Relaxed structures: F-43m TiCoSb(110) on Pm-3m BaSnO3(110)

3 cells of TiCoSb(110) on 3 of BaSnO3(110), with [1-1-2] along [1-11]; the film is strained by −0.1% and −0.1% in the plane and +0.2% along its normal. The learned potential PET-MAD placed the film on the substrate, for up to three pairs of terminations. DFT then relaxed up to 6 Å on each side of the interface, with the rest of the substrate held and the rest of the film rigid, and the same atoms of each slab alone.

The interface (21 Ba, 33 Co, 63 O, 33 Sb, 21 Sn and 33 Ti atoms), relaxed in r2SCAN+rVV10:
204
Lattice="4.1233 5.8312 0 -8.2465 5.8312 0 0 0 56" pbc="T T F"
O -6.184 4.471 6.62
O -2.061 4.47 6.62
O 2.063 4.471 6.62
Ba -4.122 5.684 7.629
Ba 0.001 5.684 7.629
Ba -4.122 11.515 7.629
O 0.001 2.621 7.772
O -4.122 8.452 7.772
O 0.001 8.452 7.772
Sn -2.06 2.974 7.869
Sn 2.063 2.974 7.869
Sn -2.06 8.805 7.869
O -6.185 7.136 9.068
O -2.061 7.136 9.068
O 2.062 7.136 9.068
O -2.065 4.23 9.441
O 2.058 4.23 9.441
O -2.065 10.061 9.441
O -0.001 0.017 10.7
Sn -6.185 5.826 10.703
O -4.124 5.848 10.7
Sn -2.062 5.826 10.703
O -0.001 5.848 10.7
Sn 2.061 5.826 10.703
Ba -0.002 2.889 10.75
Ba -4.126 8.72 10.75
Ba -0.003 8.72 10.75
O -2.062 1.458 12.172
O -6.185 4.373 12.172
O -2.062 4.373 12.172
O 2.062 4.373 12.172
O -6.185 7.289 12.172
O -2.062 7.289 12.172
Ba 0 0 13.63
O -4.123 2.916 13.63
Sn -2.062 2.916 13.63
O 0 2.916 13.63
Sn 2.062 2.916 13.63
Ba -4.123 5.831 13.63
Ba 0 5.831 13.63
O -4.123 8.747 13.63
Sn -2.062 8.747 13.63
O -2.062 1.458 15.088
O -6.185 4.373 15.088
O -2.062 4.373 15.088
O 2.062 4.373 15.088
O -6.185 7.289 15.088
O -2.062 7.289 15.088
O 0 0 16.546
Ba -4.123 2.916 16.546
Ba 0 2.916 16.546
Sn -6.185 5.831 16.546
O -4.123 5.831 16.546
Sn -2.062 5.831 16.546
O 0 5.831 16.546
Sn 2.062 5.831 16.546
Ba -4.123 8.747 16.546
O -2.062 1.458 18.004
O -6.185 4.373 18.004
O -2.062 4.373 18.004
O 2.062 4.373 18.004
O -6.185 7.289 18.004
O -2.062 7.289 18.004
Ba 0 0 19.461
O -4.123 2.916 19.461
Sn -2.062 2.916 19.461
O 0 2.916 19.461
Sn 2.062 2.916 19.461
Ba -4.123 5.831 19.461
Ba 0 5.831 19.461
O -4.123 8.747 19.461
Sn -2.062 8.747 19.461
O -2.062 1.458 20.919
O -6.185 4.373 20.919
O -2.062 4.373 20.919
O 2.062 4.373 20.919
O -6.185 7.289 20.919
O -2.062 7.289 20.919
Ba -4.099 2.912 22.317
O -4.118 5.908 22.337
Ba -4.101 8.757 22.339
Ba -0.058 2.895 22.381
Sn -6.167 5.831 22.396
Sn -2.057 5.839 22.38
O -0.008 5.761 22.353
Sn 2.044 5.814 22.373
O -4.108 11.62 22.417
O 1.993 7.27 23.768
O -2.15 4.449 23.875
O 2.088 4.406 23.912
O -6.137 7.274 23.878
O -1.988 7.301 23.857
O -6.078 4.431 23.951
O -0.169 2.873 25.111
Sn -2.331 2.86 25.339
Ba -0.081 5.642 25.283
Ba 4.026 5.839 25.274
Ba -4.034 6.098 25.256
Sn 1.863 2.887 25.37
Sn -1.536 8.789 25.437
O 2.006 7.035 26.594
O -1.973 4.148 26.948
O -4.59 4.58 27.273
O -4.007 7.627 27.386
O 3.056 4.829 27.629
Ti 2.399 6.593 28.328
Ti -3.073 4.873 28.368
Ti -4.638 8.972 28.393
Co -2.468 7.313 28.5
Sb 0.926 1.981 28.584
Co -0.955 3.58 28.582
Sb -0.399 6.008 28.695
Co -3.694 11.279 28.737
Sb -1.815 9.769 28.753
Sb -2.326 3.004 30.566
Ti 0.402 3.987 30.596
Ti -6.456 5.965 30.649
Co 1.08 6.425 30.649
Sb -3.734 6.883 30.61
Co -5.803 8.355 30.606
Co -4.42 4.431 30.659
Sb 3.143 4.957 30.74
Ti -0.952 7.887 30.685
Sb 1.08 2.05 32.705
Co -0.989 3.491 32.69
Ti -3.039 4.938 32.683
Sb -0.29 5.917 32.71
Ti 2.45 6.927 32.709
Co -2.358 7.382 32.691
Ti -4.413 8.823 32.707
Sb -1.673 9.82 32.721
Co -3.72 11.28 32.747
Sb -2.353 3.012 34.77
Ti 0.395 3.982 34.772
Co -4.418 4.468 34.772
Sb 3.144 4.956 34.77
Ti -6.477 5.926 34.772
Co 1.08 6.412 34.772
Sb -3.728 6.9 34.77
Ti -0.979 7.87 34.772
Co -5.793 8.355 34.772
Sb 1.083 2.04 36.839
Co -0.982 3.496 36.84
Ti -3.041 4.954 36.84
Sb -0.292 5.928 36.839
Ti 2.457 6.898 36.84
Co -2.356 7.384 36.84
Ti -4.415 8.841 36.84
Sb -1.666 9.815 36.839
Co -3.731 11.271 36.84
Sb -2.353 3.012 38.907
Ti 0.395 3.982 38.909
Co -4.418 4.468 38.909
Sb 3.144 4.956 38.907
Ti -6.477 5.926 38.909
Co 1.08 6.412 38.909
Sb -3.728 6.9 38.907
Ti -0.979 7.87 38.909
Co -5.793 8.355 38.909
Sb 1.083 2.04 40.976
Co -0.982 3.496 40.977
Ti -3.041 4.954 40.977
Sb -0.292 5.928 40.976
Ti 2.457 6.898 40.977
Co -2.356 7.384 40.977
Ti -4.415 8.841 40.977
Sb -1.666 9.815 40.976
Co -3.731 11.271 40.977
Sb -2.353 3.012 43.044
Ti 0.395 3.982 43.046
Co -4.418 4.468 43.046
Sb 3.144 4.956 43.044
Ti -6.477 5.926 43.046
Co 1.08 6.412 43.046
Sb -3.728 6.9 43.044
Ti -0.979 7.87 43.046
Co -5.793 8.355 43.046
Sb 1.092 2.043 45.121
Co -0.972 3.5 45.071
Ti -3.033 4.957 45.083
Sb -0.283 5.93 45.121
Ti 2.464 6.9 45.083
Co -2.347 7.387 45.071
Ti -4.408 8.844 45.083
Sb -1.657 9.818 45.121
Co -3.721 11.275 45.071
Sb -2.349 3.012 47.113
Sb 3.149 4.955 47.113
Sb -3.723 6.899 47.113
Ti 0.395 3.982 47.232
Co -4.367 4.484 47.161
Ti -6.477 5.926 47.232
Co 1.131 6.428 47.161
Ti -0.979 7.87 47.232
Co -5.741 8.372 47.161
Co -0.904 3.524 49.044
Co -2.279 7.412 49.044
Co -3.653 11.299 49.044
Ti -2.959 4.979 49.08
Ti 2.539 6.923 49.08
Ti -4.333 8.867 49.08
Sb 1.191 2.079 49.391
Sb -5.682 4.023 49.391
Sb -0.184 5.967 49.391

The strained slab of F-43m TiCoSb(110) alone (33 Co, 33 Sb and 33 Ti atoms), relaxed in r2SCAN+rVV10:
99
Lattice="4.1233 5.8312 0 -8.2465 5.8312 0 0 0 34.56" pbc="T T F"
Sb 1.242 2.059 6.743
Sb -5.63 4.003 6.743
Sb -0.133 5.947 6.743
Co -0.912 3.486 7.136
Ti -2.92 4.963 7.109
Ti 2.578 6.907 7.109
Co -2.286 7.373 7.136
Ti -4.295 8.851 7.109
Co -3.661 11.261 7.136
Ti 0.362 3.936 8.941
Ti -6.51 5.88 8.941
Ti -1.012 7.823 8.941
Co -4.363 4.45 8.99
Co 1.135 6.394 8.99
Co -5.737 8.338 8.99
Sb -2.375 2.968 9.069
Sb 3.122 4.911 9.069
Sb -3.75 6.855 9.069
Sb 1.098 2.008 11.056
Co -0.977 3.461 11.094
Ti -3.025 4.925 11.092
Sb -0.276 5.896 11.056
Ti 2.473 6.869 11.092
Co -2.351 7.348 11.094
Ti -4.399 8.813 11.092
Sb -1.651 9.783 11.056
Co -3.725 11.236 11.094
Sb -2.35 2.977 13.141
Ti 0.399 3.947 13.143
Co -4.415 4.433 13.143
Sb 3.148 4.921 13.141
Ti -6.473 5.891 13.143
Co 1.083 6.377 13.143
Sb -3.724 6.865 13.141
Ti -0.976 7.835 13.143
Co -5.789 8.321 13.143
Sb 1.086 2.005 15.21
Co -0.979 3.461 15.212
Ti -3.037 4.919 15.211
Sb -0.288 5.893 15.21
Ti 2.461 6.863 15.211
Co -2.353 7.349 15.212
Ti -4.412 8.807 15.211
Sb -1.663 9.78 15.21
Co -3.727 11.236 15.212
Sb -2.35 2.977 17.279
Ti 0.399 3.947 17.28
Co -4.415 4.433 17.28
Sb 3.148 4.921 17.279
Ti -6.473 5.891 17.28
Co 1.083 6.377 17.28
Sb -3.724 6.865 17.279
Ti -0.976 7.835 17.28
Co -5.789 8.321 17.28
Sb 1.086 2.005 19.347
Co -0.979 3.461 19.349
Ti -3.037 4.919 19.349
Sb -0.288 5.893 19.347
Ti 2.461 6.863 19.349
Co -2.353 7.349 19.349
Ti -4.412 8.807 19.349
Sb -1.663 9.78 19.347
Co -3.727 11.236 19.349
Sb -2.35 2.977 21.416
Ti 0.399 3.947 21.417
Co -4.415 4.433 21.417
Sb 3.148 4.921 21.416
Ti -6.473 5.891 21.417
Co 1.083 6.377 21.417
Sb -3.724 6.865 21.416
Ti -0.976 7.835 21.417
Co -5.789 8.321 21.417
Co -0.969 3.465 23.442
Co -2.343 7.352 23.442
Co -3.718 11.24 23.442
Sb 1.095 2.008 23.493
Ti -3.03 4.922 23.454
Sb -0.279 5.895 23.493
Ti 2.468 6.865 23.454
Ti -4.404 8.809 23.454
Sb -1.654 9.783 23.493
Sb -2.345 2.977 25.484
Co -4.363 4.45 25.533
Sb 3.153 4.92 25.484
Co 1.134 6.393 25.533
Sb -3.719 6.864 25.484
Co -5.738 8.337 25.533
Ti 0.399 3.947 25.603
Ti -6.473 5.891 25.603
Ti -0.976 7.835 25.603
Co -0.901 3.49 27.416
Co -2.275 7.377 27.416
Co -3.65 11.264 27.416
Ti -2.956 4.944 27.451
Ti 2.542 6.888 27.451
Ti -4.33 8.832 27.451
Sb 1.194 2.045 27.763
Sb -0.18 5.932 27.763
Sb -1.555 9.819 27.763
